Relaxed structures: Pnma Ca2GeO4(010) on P63/mmc MgMoN2(0001)

1 cell of Ca2GeO4(010) on 8 of MgMoN2(0001), with [001] along [1-100]; the film is strained by +2.4% and −3.9% in the plane and +1.0% along its normal. The learned potential PET-MAD placed the film on the substrate, for up to three pairs of terminations. DFT then relaxed up to 6 Å on each side of the interface, with the rest of the substrate held and the rest of the film rigid, and the same atoms of each slab alone.

The interface (24 Ca, 12 Ge, 40 Mg, 40 Mo, 80 N and 48 O atoms), relaxed in r2SCAN+rVV10:
244
Lattice="0 5.0339 0 -11.6252 0 0 0 0 60.48" pbc="T T F"
Mg -11.621 0.036 6.759
Mg -8.714 0.036 6.759
Mg -5.808 0.036 6.759
Mg -2.902 0.036 6.759
N -10.17 4.212 7.932
N -7.263 4.212 7.932
N -4.357 4.212 7.932
N -1.451 4.212 7.932
N -11.623 1.663 7.999
N -8.717 1.663 7.999
N -5.811 1.663 7.999
N -2.904 1.663 7.999
Mo -10.171 0.851 9.241
Mo -7.265 0.851 9.241
Mo -4.359 0.851 9.241
Mo -1.452 0.851 9.241
Mo -8.719 3.339 9.173
Mo -5.812 3.339 9.173
Mo -2.906 3.339 9.173
Mo 0 3.339 9.173
N -8.718 1.691 10.521
N -5.812 1.691 10.521
N -2.906 1.691 10.521
N 0.001 1.691 10.521
N -10.171 4.181 10.479
N -7.264 4.181 10.479
N -4.358 4.181 10.479
N -1.452 4.181 10.479
Mg -10.171 2.523 11.818
Mg -7.265 2.523 11.818
Mg -4.359 2.523 11.818
Mg -1.452 2.523 11.818
Mg -11.624 5.031 11.813
Mg -8.717 5.031 11.813
Mg -5.811 5.031 11.813
Mg -2.905 5.031 11.813
N -10.172 0.839 13.158
N -7.266 0.839 13.158
N -4.359 0.839 13.158
N -1.453 0.839 13.158
N -8.719 3.356 13.158
N -5.813 3.356 13.158
N -2.906 3.356 13.158
N 0 3.356 13.158
Mo -8.719 1.678 14.45
Mo -5.813 1.678 14.45
Mo -2.906 1.678 14.45
Mo 0 1.678 14.45
Mo -10.172 4.195 14.45
Mo -7.266 4.195 14.45
Mo -4.359 4.195 14.45
Mo -1.453 4.195 14.45
N -10.172 0.839 15.742
N -7.266 0.839 15.742
N -4.359 0.839 15.742
N -1.453 0.839 15.742
N -8.719 3.356 15.742
N -5.813 3.356 15.742
N -2.906 3.356 15.742
N 0 3.356 15.742
Mg -8.719 0 17.076
Mg -5.813 0 17.076
Mg -2.906 0 17.076
Mg 0 0 17.076
Mg -10.172 2.517 17.076
Mg -7.266 2.517 17.076
Mg -4.359 2.517 17.076
Mg -1.453 2.517 17.076
N -8.719 1.678 18.41
N -5.813 1.678 18.41
N -2.906 1.678 18.41
N 0 1.678 18.41
N -10.172 4.195 18.41
N -7.266 4.195 18.41
N -4.359 4.195 18.41
N -1.453 4.195 18.41
Mo -10.172 0.839 19.702
Mo -7.266 0.839 19.702
Mo -4.359 0.839 19.702
Mo -1.453 0.839 19.702
Mo -8.719 3.356 19.702
Mo -5.813 3.356 19.702
Mo -2.906 3.356 19.702
Mo 0 3.356 19.702
N -8.719 1.678 20.995
N -5.813 1.678 20.995
N -2.906 1.678 20.995
N 0 1.678 20.995
N -10.172 4.195 20.995
N -7.266 4.195 20.995
N -4.359 4.195 20.995
N -1.453 4.195 20.995
Mg -8.719 0 22.328
Mg -5.813 0 22.328
Mg -2.906 0 22.328
Mg 0 0 22.328
Mg -10.172 2.517 22.328
Mg -7.266 2.517 22.328
Mg -4.359 2.517 22.328
Mg -1.453 2.517 22.328
N -10.172 0.839 23.662
N -7.266 0.839 23.662
N -4.359 0.839 23.662
N -1.453 0.839 23.662
N -8.719 3.356 23.662
N -5.813 3.356 23.662
N -2.906 3.356 23.662
N 0 3.356 23.662
Mo -8.719 1.678 24.955
Mo -5.813 1.678 24.955
Mo -2.906 1.678 24.955
Mo 0 1.678 24.955
Mo -10.172 4.195 24.955
Mo -7.266 4.195 24.955
Mo -4.359 4.195 24.955
Mo -1.453 4.195 24.955
N -10.172 0.839 26.247
N -7.266 0.839 26.247
N -4.359 0.839 26.247
N -1.453 0.839 26.247
N -8.719 3.356 26.247
N -5.813 3.356 26.247
N -2.906 3.356 26.247
N 0 3.356 26.247
Mg -11.624 0.005 27.596
Mg -8.716 0.005 27.598
Mg -5.816 0.005 27.592
Mg -2.905 0.003 27.578
Mg -10.169 2.518 27.601
Mg -7.264 2.518 27.604
Mg -4.367 2.519 27.584
Mg -1.448 2.516 27.586
N -11.623 1.677 28.935
N -8.713 1.678 28.935
N -5.82 1.687 28.928
N -2.902 1.675 28.895
N -10.177 4.202 28.93
N -7.255 4.204 28.927
N -4.367 4.204 28.898
N -1.449 4.208 28.905
Mo -2.915 3.365 30.149
Mo -10.16 0.834 30.227
Mo -7.256 0.825 30.24
Mo -1.472 0.846 30.23
Mo -4.356 0.852 30.18
Mo -8.702 3.378 30.203
Mo -5.797 3.373 30.23
Mo -0.02 3.357 30.211
N -2.94 1.67 31.447
N -8.651 1.704 31.484
N -5.805 1.676 31.485
N -0.018 1.685 31.482
N -10.193 4.21 31.491
N -7.254 4.188 31.467
N -4.324 4.239 31.467
N -1.507 4.172 31.456
Mg -10.124 2.499 32.502
Mg -7.162 2.569 32.708
Mg -2.901 3.278 32.721
Mg -4.59 0.819 32.878
Ca -0.138 0.023 33.007
O -4.104 2.525 34.028
O -9.874 2.164 34.321
O -6.857 2.839 34.809
O -5.039 0.12 34.943
Ge -5.191 3.42 35.094
O -1.001 2.151 35.358
O -10.96 4.891 35.366
Ca -8.931 3.808 35.533
Ge -10.972 1.593 35.557
Ca -3.062 1.32 35.663
O -4.673 2.754 36.676
Ca -6.405 1.242 36.779
Ca -0.612 3.81 36.942
O -10.307 2.434 36.963
O -8.218 4.908 37.33
O -2.477 0.127 37.41
O -7.4 2.409 38.634
O -5.815 4.903 38.65
O -0.009 0.213 38.71
O -1.679 2.645 38.693
Ca -3.831 3.737 38.731
Ge -7.423 4.143 38.718
Ge -1.64 0.915 38.759
Ca -9.584 1.292 38.799
O -2.42 0.161 40.129
O -8.22 4.855 40.138
Ca -6.328 1.253 40.427
Ca -0.52 3.771 40.429
O -10.243 2.349 40.725
O -4.438 2.688 40.72
O -5.203 0.117 42.137
Ca -3.077 1.216 42.139
Ge -11.011 1.603 42.135
O -1.031 2.282 42.138
O -6.846 2.717 42.134
Ge -5.201 3.418 42.135
Ca -8.885 3.805 42.136
O -11.049 4.905 42.137
O -10.24 2.348 43.544
O -4.44 2.688 43.552
Ca -6.332 1.254 43.843
Ca -0.515 3.77 43.845
O -2.419 0.159 44.144
O -8.224 4.855 44.137
O -0.006 0.224 45.554
Ge -1.651 0.905 45.554
Ca -9.586 1.293 45.553
O -7.457 2.393 45.552
O -1.61 2.637 45.552
Ca -3.776 3.735 45.552
Ge -7.461 4.126 45.553
O -5.816 4.827 45.553
O -2.42 0.161 46.963
O -8.22 4.855 46.972
Ca -6.328 1.253 47.261
Ca -0.52 3.771 47.264
O -10.243 2.349 47.559
O -4.438 2.688 47.554
O -6.886 2.733 48.938
Ge -5.234 3.411 48.937
Ca -8.925 3.801 48.938
O -5.236 0.106 48.963
Ca -3.019 1.247 48.961
Ge -11.012 1.627 48.998
O -0.992 2.371 49.022
O -11.008 4.926 48.994
O -4.495 2.592 50.306
O -10.151 2.302 50.398
Ca -6.433 1.211 50.585
O -2.286 0.227 50.863
Ca -0.409 3.868 50.874
O -8.317 4.738 51.061
Ca -3.644 3.853 51.973
O -5.755 4.646 52.144
Ca -9.607 1.145 52.348
O -1.737 2.792 52.27
Ge -1.837 1.079 52.403
Ge -7.405 4.027 52.411
O -7.311 2.284 52.481
O -0.163 0.483 52.574
O -3.368 0.772 53.332
Ca -5.749 1.036 53.769
O -7.85 4.894 53.85

The strained slab of Pnma Ca2GeO4(010) alone (24 Ca, 12 Ge and 48 O atoms), relaxed in r2SCAN+rVV10:
84
Lattice="0 5.0339 0 -11.6252 0 0 0 0 33.6" pbc="T T F"
O -10.633 2.447 6.798
Ca -1.104 3.62 6.873
O -3.496 3.351 7.31
O -6.702 3.068 8.067
Ge -11.08 1.576 8.235
Ge -5.027 3.662 8.239
O -11.173 4.868 8.162
Ca -8.881 3.721 8.294
O -5.122 0.341 8.37
O -1.106 2.196 8.496
Ca -3.218 1.402 8.667
O -10.171 2.285 9.587
Ca -6.453 1.413 9.767
O -4.578 2.807 9.778
Ca -0.428 3.794 10.059
O -8.339 4.885 10.248
O -2.362 0.141 10.331
O -7.476 2.473 11.649
Ge -7.474 4.208 11.645
O -5.871 4.957 11.616
O -11.603 0.283 11.709
Ge -1.632 0.958 11.705
Ca -9.561 1.349 11.711
O -1.624 2.687 11.681
Ca -3.847 3.832 11.68
O -2.435 0.23 13.082
O -8.236 4.925 13.09
Ca -6.343 1.322 13.38
Ca -0.535 3.841 13.382
O -10.258 2.419 13.678
O -4.453 2.758 13.672
O -5.218 0.187 15.09
Ca -3.093 1.286 15.091
Ge -11.026 1.672 15.088
O -1.047 2.352 15.091
O -6.861 2.787 15.087
Ge -5.216 3.488 15.088
Ca -8.901 3.875 15.089
O -11.064 4.975 15.09
O -10.255 2.418 16.497
O -4.455 2.758 16.504
Ca -6.347 1.324 16.796
Ca -0.53 3.84 16.798
O -2.434 0.229 17.097
O -8.239 4.925 17.09
O -0.021 0.293 18.507
Ge -1.666 0.975 18.506
Ca -9.601 1.362 18.505
O -7.472 2.463 18.505
O -1.625 2.706 18.505
Ca -3.791 3.805 18.505
Ge -7.476 4.196 18.506
O -5.831 4.896 18.505
O -2.435 0.23 19.916
O -8.236 4.925 19.924
Ca -6.343 1.322 20.214
Ca -0.535 3.841 20.216
O -10.258 2.419 20.512
O -4.453 2.758 20.507
O -5.251 0.176 21.916
Ca -3.035 1.317 21.913
O -6.901 2.803 21.89
Ge -5.249 3.481 21.89
Ca -8.94 3.87 21.89
O -11.023 4.995 21.946
Ge -11.027 1.697 21.95
O -1.007 2.441 21.975
O -4.511 2.662 23.259
O -10.166 2.372 23.351
Ca -6.448 1.28 23.538
O -2.301 0.297 23.815
Ca -0.425 3.938 23.827
O -8.333 4.808 24.014
Ca -3.659 3.922 24.925
O -5.77 4.715 25.097
O -1.753 2.862 25.222
Ca -9.622 1.214 25.301
Ge -1.852 1.149 25.356
O -7.326 2.353 25.434
Ge -7.42 4.096 25.363
O -0.179 0.553 25.527
O -3.383 0.841 26.285
Ca -5.764 1.105 26.722
O -7.865 4.964 26.802
